Relaxed structures from a DFT study of gaseous GaMe2(NHtBu); name: (tert-butylamido)dimethylgallium

They can include metastable forms and fragments. An ion may have rearranged or come apart. Learned potentials proposed many of the starting structures.

The neutral form of GaMe2(NHtBu) (6 C, 1 Ga, 16 H and 1 N atoms, singlet), relaxed in ωB97X-D3(BJ):
24
pbc="F F F"
Ga 0.726 -0.364 1.523
C 0.033 -2.183 1.8
H 0.447 -2.618 2.722
H 0.287 -2.848 0.96
H -1.065 -2.178 1.89
C 1.901 0.546 2.815
H 1.409 0.623 3.798
H 2.178 1.56 2.49
H 2.829 -0.03 2.966
C -0.981 -0.962 -1.204
C -0.453 0.472 -1.155
C 0.424 0.734 -2.391
C -1.637 1.454 -1.151
N 0.346 0.66 0.056
H -1.579 -1.122 -2.115
H -1.622 -1.177 -0.335
H -0.151 -1.685 -1.208
H 1.271 0.031 -2.414
H -0.151 0.624 -3.325
H 0.833 1.758 -2.365
H -2.248 1.356 -2.064
H -1.276 2.494 -1.095
H -2.281 1.271 -0.277
H 0.759 1.583 0.077

The cation of GaMe2(NHtBu) (6 C, 1 Ga, 16 H and 1 N atoms, charge +1, doublet), relaxed in ωB97X-D3(BJ):
24
pbc="F F F"
Ga -0.783 0.299 1.629
C -1.199 2.186 1.709
H -2.237 2.345 2.036
H -1.047 2.679 0.738
H -0.533 2.67 2.442
C -1.264 -1.435 2.338
H -2.301 -1.434 2.705
H -0.602 -1.672 3.187
H -1.147 -2.229 1.587
C 1.359 -1.542 -1.292
C 0.689 -0.184 -0.987
C 1.421 0.953 -1.732
C -0.804 -0.206 -1.323
N 0.832 0.062 0.435
H 1.267 -1.745 -2.369
H 0.871 -2.359 -0.741
H 2.429 -1.526 -1.036
H 2.492 0.974 -1.478
H 1.329 0.781 -2.814
H 0.978 1.933 -1.497
H -0.96 -0.393 -2.394
H -1.279 0.763 -1.096
H -1.323 -1.014 -0.78
H 1.811 0.094 0.728

The anion of GaMe2(NHtBu) (6 C, 1 Ga, 16 H and 1 N atoms, charge -1, doublet), relaxed in ωB97X-D3(BJ):
24
pbc="F F F"
Ga -0.3 0.543 1.663
C 0.818 1.949 2.611
H 0.812 2.888 2.022
H 1.868 1.631 2.733
H 0.417 2.173 3.614
C -2.216 1.16 1.397
H -2.61 1.577 2.342
H -2.897 0.356 1.072
H -2.237 1.96 0.632
C -1.1 -0.985 -1.164
C 0.406 -0.744 -1.006
C 1.079 -2.06 -0.559
C 0.991 -0.328 -2.371
N 0.608 0.329 -0.043
H -1.531 -1.335 -0.213
H -1.304 -1.742 -1.942
H -1.606 -0.046 -1.436
H 0.911 -2.882 -1.28
H 2.168 -1.913 -0.455
H 0.686 -2.358 0.426
H 0.86 -1.116 -3.137
H 0.502 0.595 -2.721
H 2.071 -0.122 -2.276
H 1.605 0.468 0.092
